Relaxed crystal structures

Ni3Zn (I4/mmm), relaxed in r2SCAN:
{"group": "I4/mmm", "cell": {"a": 3.575, "c": 6.904}, "sites": [["Ni", "2a", 0, 0, 0], ["Ni", "4d", 0, 0.5, 0.25], ["Zn", "2b", 0, 0, 0.5]]}
